Relaxed crystal structures

Cu5NbO4 (Immm), relaxed in r2SCAN:
{"group": "Immm", "cell": {"a": 2.997, "b": 8.525, "c": 9.141}, "sites": [["Cu", "2a", 0, 0, 0], ["Cu", "8l", 0, 0.3346, 0.3489], ["Nb", "2d", 0.5, 0, 0.5], ["O", "4h", 0, 0.1737, 0.5], ["O", "4j", 0.5, 0, 0.2888]]}

Cu5NbO4 (P4/n), relaxed in r2SCAN:
{"group": "P4/n", "origin": 2, "cell": {"a": 5.474, "c": 8.628}, "sites": [["Nb", "2c", 0.25, 0.25, 0.0119], ["O", "4d", 0, 0, 0], ["O", "2c", 0.25, 0.25, 0.2314], ["O", "2c", 0.25, 0.25, 0.7368], ["Cu", "2c", 0.25, 0.25, 0.4356], ["Cu", "8g", 0.441, 0.6393, 0.378]]}

Cu5NbO4 (P4/n), no spin, relaxed in r2SCAN:
{"group": "P4/n", "origin": 2, "cell": {"a": 5.532, "c": 8.594}, "sites": [["Nb", "2a", 0.25, 0.75, 0], ["O", "4d", 0, 0, 0], ["O", "4f", 0.25, 0.75, 0.2379], ["Cu", "2c", 0.25, 0.25, 0.4015], ["Cu", "8g", 0.458, 0.6401, 0.3912]]}

Cu5NbO4 (P-1), relaxed in r2SCAN:
{"group": "P-1", "cell": {"a": 3.822, "b": 3.93, "c": 17.075, "alpha": 83.45, "beta": 89.6, "gamma": 89.24}, "sites": [["Nb", "2i", 0.2475, 0.0199, 0.0793], ["O", "2i", 0.749, 0.978, 0.0497], ["O", "2i", 0.249, 0.4771, 0.0784], ["O", "2i", 0.2408, 0.9156, 0.1915], ["Cu", "2i", 0.4816, 0.1084, 0.2675], ["Cu", "2i", 0.0137, 0.6269, 0.2659], ["O", "2i", 0.7532, 0.3325, 0.3318], ["Cu", "2i", 0.0221, 0.0216, 0.4047], ["Cu", "2i", 0.4827, 0.5732, 0.4046], ["Cu", "1f", 0.5, 0, 0.5], ["Cu", "1g", 0, 0.5, 0.5]]}

Cu5NbO4 (P1), relaxed in r2SCAN:
{"group": "P1", "cell": {"a": 3.807, "b": 3.918, "c": 17.255, "alpha": 83.46, "beta": 89.81, "gamma": 90.31}, "sites": [["Nb", "1a", 0.25, 0.02, 0.0787], ["Nb", "1a", 0.7534, 0.9852, 0.9203], ["O", "1a", 0.7513, 0.9798, 0.0496], ["O", "1a", 0.2523, 0.0237, 0.9511], ["O", "1a", 0.2533, 0.4785, 0.0785], ["O", "1a", 0.7508, 0.5249, 0.9222], ["O", "1a", 0.243, 0.9164, 0.1903], ["O", "1a", 0.7589, 0.0869, 0.8102], ["Cu", "1a", 0.4885, 0.1106, 0.2652], ["Cu", "1a", 0.0162, 0.6237, 0.2638], ["O", "1a", 0.7593, 0.3285, 0.333], ["Cu", "1a", 0.0081, 0.045, 0.4051], ["Cu", "1a", 0.5114, 0.5421, 0.4052], ["O", "1a", 0.2592, 0.7594, 0.4748], ["Cu", "1a", 0.5296, -0.0002, 0.5461], ["Cu", "1a", 0.9857, 0.4481, 0.5461], ["Cu", "1a", 0.0132, 0.9213, 0.6407], ["Cu", "1a", 0.4988, 0.4319, 0.6407], ["Cu", "1a", 0.4999, 0.8678, 0.7333], ["Cu", "1a", 0.0089, 0.3935, 0.7339]]}

Cu5NbO4 (P1), relaxed in r2SCAN:
{"group": "P1", "cell": {"a": 3.871, "b": 3.981, "c": 66.632, "alpha": 90.14, "beta": 90.01, "gamma": 89.77}, "sites": [["O", "1a", 0, 0, 0], ["Nb", "1a", -0.0005, 0.0628, 0.0283], ["O", "1a", 0.4995, 0.0013, 0.0354], ["O", "1a", -0.0011, 0.5082, 0.0288], ["Nb", "1a", 0.4997, 0.9238, 0.0678], ["O", "1a", -0.0003, -0.0147, 0.0607], ["O", "1a", 0.5002, 0.4784, 0.0674], ["O", "1a", 0.4995, -0.0136, 0.0961], ["Nb", "1a", 0.4994, 0.0493, 0.1244], ["O", "1a", -0.0005, -0.0125, 0.1315], ["O", "1a", 0.499, 0.4948, 0.1249], ["Nb", "1a", -0.0004, 0.9126, 0.1639], ["O", "1a", 0.4992, -0.0262, 0.1569], ["O", "1a", -0.0021, 0.4644, 0.1638], ["O", "1a", 0.0061, -0.0294, 0.1924], ["Nb", "1a", 0.0008, 0.9372, 0.9717], ["O", "1a", 0.5008, -0.0013, 0.9646], ["O", "1a", 0.0014, 0.4918, 0.9712], ["Nb", "1a", 0.5007, 0.0763, 0.9322], ["O", "1a", 0.0006, 0.0148, 0.9393], ["O", "1a", 0.4998, 0.5218, 0.9326], ["O", "1a", 0.5016, 0.0135, 0.9039], ["Nb", "1a", 0.5027, 0.9505, 0.8756], ["O", "1a", 0.0028, 0.0123, 0.8685], ["O", "1a", 0.5036, 0.505, 0.8751], ["Nb", "1a", 0.0026, 0.0874, 0.8361], ["O", "1a", 0.5023, 0.0262, 0.8432], ["O", "1a", 0.0001, 0.5355, 0.8363], ["O", "1a", 0.0091, 0.0292, 0.8076], ["Cu", "1a", 0.2277, 0.2258, 0.2111], ["Cu", "1a", 0.761, 0.7439, 0.2116], ["O", "1a", 0.4852, 0.4901, 0.2281], ["Cu", "1a", 0.2329, 0.7397, 0.2462], ["Cu", "1a", 0.7334, 0.2381, 0.2462], ["O", "1a", -0.018, -0.0113, 0.2644], ["Cu", "1a", 0.2319, 0.239, 0.2824], ["Cu", "1a", 0.7325, 0.7396, 0.2824], ["O", "1a", 0.4824, 0.4898, 0.3004], ["Cu", "1a", 0.2318, 0.7408, 0.3184], ["Cu", "1a", 0.7327, 0.2398, 0.3184], ["O", "1a", -0.018, -0.0092, 0.3365], ["Cu", "1a", 0.2297, 0.2382, 0.3548], ["Cu", "1a", 0.7351, 0.7442, 0.3548], ["O", "1a", 0.4828, 0.4916, 0.372], ["Cu", "1a", 0.215, 0.7651, 0.3905], ["Cu", "1a", 0.7502, 0.2192, 0.3905], ["Cu", "1a", 0.229, 0.2387, 0.4141], ["Cu", "1a", 0.7364, 0.7475, 0.4141], ["Cu", "1a", 0.237, 0.7386, 0.4366], ["Cu", "1a", 0.7285, 0.2494, 0.4366], ["Cu", "1a", 0.2302, 0.242, 0.4592], ["Cu", "1a", 0.7354, 0.7478, 0.4592], ["Cu", "1a", 0.2329, 0.7459, 0.4819], ["Cu", "1a", 0.7328, 0.2457, 0.4819], ["Cu", "1a", 0.2354, 0.2499, 0.5046], ["Cu", "1a", 0.7304, 0.7437, 0.5046], ["Cu", "1a", 0.2289, 0.7534, 0.5272], ["Cu", "1a", 0.7371, 0.2422, 0.5272], ["Cu", "1a", 0.2366, 0.2534, 0.5497], ["Cu", "1a", 0.7295, 0.7442, 0.5497], ["Cu", "1a", 0.2509, 0.7271, 0.5734], ["Cu", "1a", 0.7153, 0.2726, 0.5734], ["O", "1a", -0.0165, 0.0009, 0.5918], ["Cu", "1a", 0.2364, 0.2548, 0.609], ["Cu", "1a", 0.731, 0.7486, 0.609], ["O", "1a", 0.4836, 0.5024, 0.6273], ["Cu", "1a", 0.2339, 0.7524, 0.6454], ["Cu", "1a", 0.733, 0.2533, 0.6454], ["O", "1a", -0.0167, 0.0035, 0.6635], ["Cu", "1a", 0.2332, 0.2545, 0.6815], ["Cu", "1a", 0.733, 0.7543, 0.6815], ["O", "1a", 0.483, 0.5054, 0.6995], ["Cu", "1a", 0.2329, 0.7563, 0.7176], ["Cu", "1a", 0.7332, 0.256, 0.7176], ["O", "1a", -0.0167, 0.0071, 0.7357], ["Cu", "1a", 0.2337, 0.2566, 0.7538], ["Cu", "1a", 0.7341, 0.7582, 0.7538], ["O", "1a", 0.4854, 0.5069, 0.7718], ["Cu", "1a", 0.2291, 0.7722, 0.7888], ["Cu", "1a", 0.7625, 0.2548, 0.7884]]}

Cu5NbO4 (P-1), relaxed in r2SCAN:
{"group": "P-1", "cell": {"a": 3.871, "b": 3.966, "c": 66.664, "alpha": 89.87, "beta": 89.53, "gamma": 90.72}, "sites": [["Cu", "1a", 0, 0, 0], ["Cu", "1e", 0.5, 0.5, 0], ["O", "2i", 0.2505, 0.2464, 0.0183], ["Cu", "2i", 0.5234, 0.9909, 0.0348], ["Cu", "2i", 0.9905, 0.5093, 0.0352], ["O", "2i", 0.7656, 0.7625, 0.0539], ["Nb", "2i", 0.7562, 0.816, 0.0824], ["O", "2i", 0.2546, 0.7559, 0.0894], ["O", "2i", 0.7551, 0.2667, 0.0826], ["Nb", "2i", 0.2499, 0.6835, 0.1219], ["O", "2i", 0.7515, 0.7436, 0.1148], ["O", "2i", 0.2509, 0.2329, 0.1217], ["O", "2i", 0.2407, 0.7371, 0.1504], ["Cu", "2i", 0.0164, 0.9909, 0.1691], ["Cu", "2i", 0.4835, 0.5093, 0.1695], ["O", "2i", 0.7568, 0.2542, 0.186], ["Cu", "2i", 0.5073, 0.0008, 0.2043], ["Cu", "2i", 0.0073, 0.5008, 0.2043], ["O", "2i", 0.2577, 0.7473, 0.2226], ["Cu", "2i", 0.9979, 0.0103, 0.2395], ["Cu", "2i", 0.5308, 0.492, 0.2391], ["O", "2i", 0.7732, 0.2638, 0.2582], ["Nb", "2i", 0.7639, 0.3174, 0.2867], ["O", "2i", 0.2623, 0.2573, 0.2937], ["O", "2i", 0.7628, 0.7681, 0.2869], ["Nb", "2i", 0.2575, 0.1851, 0.3262], ["O", "2i", 0.7592, 0.2451, 0.3191], ["O", "2i", 0.2587, 0.7345, 0.326], ["O", "2i", 0.2489, 0.2387, 0.3547], ["Cu", "2i", 0.4889, 0.0123, 0.374], ["Cu", "2i", 0.0257, 0.4905, 0.3735], ["O", "2i", 0.7644, 0.7554, 0.3897], ["Cu", "2i", 0.0314, 0.0262, 0.4083], ["Cu", "2i", 0.4947, 0.4804, 0.4082], ["Cu", "2i", 0.5063, 0.0066, 0.432], ["Cu", "2i", 0.0129, 0.4986, 0.432], ["Cu", "2i", 0.0023, -0.0032, 0.4546], ["Cu", "2i", 0.5105, 0.5067, 0.4546], ["Cu", "2i", 0.5006, 0.0035, 0.4772], ["Cu", "2i", 0.0058, 0.4983, 0.4772], ["Cu", "1b", 0, 0, 0.5], ["Cu", "1h", 0.5, 0.5, 0.5]]}

Cu5NbO4 (P2/c), relaxed in r2SCAN:
{"group": "P2/c", "cell": {"a": 7.967, "b": 5.827, "c": 5.16, "beta": 90.27}, "sites": [["Nb", "2e", 0, 0.1635, 0.25], ["Cu", "2e", 0, 0.6302, 0.25], ["O", "4g", 0.1347, 0.109, 0.5766], ["O", "4g", 0.1581, 0.6256, 0.6212], ["Cu", "4g", 0.384, 0.1155, 0.5982], ["Cu", "4g", 0.3961, 0.6353, 0.5705]]}

Cu5NbO4 (P1), relaxed in r2SCAN:
{"group": "P1", "cell": {"a": 3.896, "b": 3.999, "c": 62.941, "alpha": 92.07, "beta": 89.97, "gamma": 90.09}, "sites": [["O", "1a", 0, 0, 0], ["Nb", "1a", -0.0001, 0.081, 0.0299], ["O", "1a", 0.4998, 0.0226, 0.0373], ["O", "1a", 0, 0.524, 0.0304], ["Nb", "1a", 0.4995, 0.9595, 0.0713], ["O", "1a", -0.0005, 1.018, 0.0641], ["O", "1a", 0.4993, 0.5167, 0.071], ["O", "1a", 0.4994, 0.0412, 0.1014], ["Nb", "1a", 0.4987, 0.1221, 0.1313], ["O", "1a", -0.0012, 0.064, 0.1386], ["O", "1a", 0.4989, 0.5652, 0.1318], ["Nb", "1a", -0.0022, 1.0012, 0.1727], ["O", "1a", 0.498, 1.059, 0.1655], ["O", "1a", -0.0048, 0.5559, 0.1727], ["O", "1a", 0.0085, 0.0795, 0.2029], ["Nb", "1a", 0.0001, 0.9183, 0.97], ["O", "1a", 0.5002, 0.9768, 0.9628], ["O", "1a", 0, 0.4755, 0.9696], ["Nb", "1a", 0.5006, 0.0399, 0.9286], ["O", "1a", 0.0005, -0.0186, 0.9359], ["O", "1a", 0.5007, 0.4829, 0.9291], ["O", "1a", 0.5007, -0.0412, 0.8986], ["Nb", "1a", 0.5013, 0.8773, 0.8686], ["O", "1a", 0.0012, 0.9355, 0.8614], ["O", "1a", 0.5011, 0.4343, 0.8682], ["Nb", "1a", 0.0017, -0.0023, 0.8272], ["O", "1a", 0.5019, -0.0599, 0.8345], ["O", "1a", 0.0038, 0.4434, 0.8273], ["O", "1a", -0.0027, -0.0797, 0.7972], ["Cu", "1a", 0.2417, 0.3621, 0.223], ["Cu", "1a", 0.7443, 0.8487, 0.2232], ["O", "1a", 0.9857, 0.1249, 0.2451], ["O", "1a", 0.4845, 0.6228, 0.2423], ["Cu", "1a", 0.2363, 0.8847, 0.2647], ["Cu", "1a", 0.7327, 0.3863, 0.2647], ["O", "1a", -0.0166, 0.1477, 0.2861], ["O", "1a", 0.4848, 0.6466, 0.2854], ["Cu", "1a", 0.2369, 0.4071, 0.3067], ["Cu", "1a", 0.7362, 0.9062, 0.3067], ["O", "1a", 0.9942, 0.1615, 0.3276], ["O", "1a", 0.4846, 0.6698, 0.3276], ["Cu", "1a", 0.2399, -0.0734, 0.3489], ["Cu", "1a", 0.7388, 0.4272, 0.348], ["O", "1a", -0.0167, 0.1931, 0.369], ["O", "1a", 0.4938, 0.6843, 0.3694], ["Cu", "1a", 0.2493, 0.4396, 0.3903], ["Cu", "1a", 0.7495, -0.0593, 0.3903], ["O", "1a", 1.0099, 0.1917, 0.4104], ["O", "1a", 0.508, 0.694, 0.4121], ["Cu", "1a", 0.2695, -0.0574, 0.4323], ["Cu", "1a", 0.7469, 0.4679, 0.4323], ["O", "1a", 0.0081, 0.2159, 0.4511], ["Cu", "1a", 0.2863, 0.5106, 0.4679], ["Cu", "1a", 0.729, -0.059, 0.4679], ["Cu", "1a", 0.255, -0.0072, 0.4932], ["Cu", "1a", 0.76, 0.4876, 0.4932], ["Cu", "1a", 0.2576, 0.5031, 0.5166], ["Cu", "1a", 0.757, 0.0039, 0.5166], ["Cu", "1a", 0.2564, 0.0171, 0.5402], ["Cu", "1a", 0.7579, 0.5168, 0.5402], ["Cu", "1a", 0.2585, 0.5309, 0.5638], ["Cu", "1a", 0.7555, 0.0298, 0.5638], ["Cu", "1a", 0.2551, 0.0448, 0.5873], ["Cu", "1a", 0.7585, 0.5427, 0.5873], ["Cu", "1a", 0.2583, 0.5582, 0.6108], ["Cu", "1a", 0.755, 0.0561, 0.6108], ["Cu", "1a", 0.2546, 0.0709, 0.6343], ["Cu", "1a", 0.7584, 0.57, 0.6343], ["Cu", "1a", 0.2586, 0.5831, 0.6577], ["Cu", "1a", 0.7541, 0.0846, 0.6577], ["Cu", "1a", 0.2527, 0.0942, 0.6812], ["Cu", "1a", 0.7597, 0.6003, 0.6812], ["Cu", "1a", 0.2629, 0.6043, 0.7048], ["Cu", "1a", 0.7491, 0.1171, 0.7048], ["Cu", "1a", 0.2441, 0.1129, 0.7284], ["Cu", "1a", 0.7676, 0.6353, 0.7284], ["Cu", "1a", 0.2724, 0.623, 0.7518], ["Cu", "1a", 0.739, 0.1519, 0.7518], ["Cu", "1a", 0.247, 0.1506, 0.7757], ["Cu", "1a", 0.7637, 0.6504, 0.7759]]}

Cu5NbO4 (P-1), relaxed in r2SCAN:
{"group": "P-1", "cell": {"a": 5.622, "b": 5.556, "c": 33.048, "alpha": 88.15, "beta": 89.17, "gamma": 88.5}, "sites": [["Cu", "1a", 0, 0, 0], ["Cu", "1e", 0.5, 0.5, 0], ["Cu", "1d", 0.5, 0, 0], ["Cu", "1c", 0, 0.5, 0], ["O", "2i", 0.2471, 0.9932, 0.0357], ["O", "2i", 0.7471, 0.4931, 0.0357], ["Cu", "2i", 0.2435, 0.7371, 0.0723], ["Cu", "2i", 0.7435, 0.237, 0.0723], ["Cu", "2i", 0.2428, 0.2355, 0.0723], ["Cu", "2i", 0.7428, 0.7355, 0.0723], ["O", "2i", 0.7384, 0.9794, 0.1085], ["O", "2i", 0.2381, 0.4795, 0.1086], ["Cu", "2i", 0.9959, 0.9764, 0.1422], ["Cu", "2i", 0.4956, 0.4764, 0.1422], ["Cu", "2i", 0.471, 0.984, 0.1413], ["Cu", "2i", 0.9707, 0.484, 0.1413], ["O", "2i", 0.2313, 0.9867, 0.1793], ["O", "2i", 0.731, 0.4866, 0.1793], ["Nb", "2i", 0.26, 1.0034, 0.2371], ["Nb", "2i", 0.7608, 0.5026, 0.2371], ["O", "2i", 0.48, 0.7212, 0.2503], ["O", "2i", 0.9763, 0.2174, 0.2501], ["O", "2i", 0.4813, 0.2268, 0.2369], ["O", "2i", 0.9846, 0.7234, 0.2368], ["Nb", "2i", 0.4327, 0.6665, 0.3156], ["Nb", "2i", 0.9329, 0.1666, 0.316], ["O", "2i", 0.2136, 0.9505, 0.3015], ["O", "2i", 0.7166, 0.4507, 0.3016], ["O", "2i", 0.7092, 0.944, 0.3161], ["O", "2i", 0.2128, 0.4427, 0.3142], ["O", "2i", 0.4509, 0.6823, 0.3727], ["O", "2i", 0.9645, 0.1894, 0.3725], ["Cu", "2i", 0.9567, 0.6663, 0.4211], ["Cu", "2i", 0.1586, 0.0656, 0.4172], ["Cu", "2i", 0.3564, 0.464, 0.417], ["Cu", "2i", 0.56, 0.8687, 0.417], ["Cu", "2i", 0.7541, 0.2679, 0.4174], ["Cu", "2i", 0.4526, 0.1562, 0.4709], ["Cu", "2i", 0.6516, 0.5515, 0.4726], ["Cu", "2i", 0.8483, 0.9558, 0.4725], ["Cu", "2i", 0.0561, 0.3549, 0.4724], ["Cu", "2i", 0.2531, 0.7605, 0.4724]]}

Cu5NbO4 (P21/c), relaxed in r2SCAN:
{"group": "P2_1/c", "cell": {"a": 35.909, "b": 4.58, "c": 5.874, "beta": 94.84}, "sites": [["Cu", "4e", 0.0115, 0.109, 0.1818], ["Cu", "4e", 0.0361, 0.6002, 0.0453], ["Cu", "4e", 0.0598, 0.1045, 0.9131], ["Cu", "4e", 0.0831, 0.6186, 0.774], ["Cu", "4e", 0.1063, 0.1001, 0.636], ["Cu", "4e", 0.1322, 0.5951, 0.5108], ["Cu", "4e", 0.353, 0.617, 0.2608], ["Cu", "4e", 0.4024, 0.2448, 0.3847], ["Cu", "4e", 0.4353, 0.7458, 0.6507], ["Cu", "4e", 0.474, 0.2352, 0.8981], ["Nb", "4e", 0.2005, 0.0124, 0.6352], ["Nb", "4e", 0.2779, 0.5032, 0.5268], ["O", "4e", 0.1575, 0.2335, 0.6455], ["O", "4e", 0.182, 0.7468, 0.4079], ["O", "4e", 0.2263, 0.2234, 0.9455], ["O", "4e", 0.2508, 0.7214, 0.2054], ["O", "4e", 0.2925, 0.2417, 0.2627], ["O", "4e", 0.3229, 0.7004, 0.4976], ["O", "4e", 0.3965, 0.0118, 0.6344], ["O", "4e", 0.4749, 0.0031, 0.1593]]}
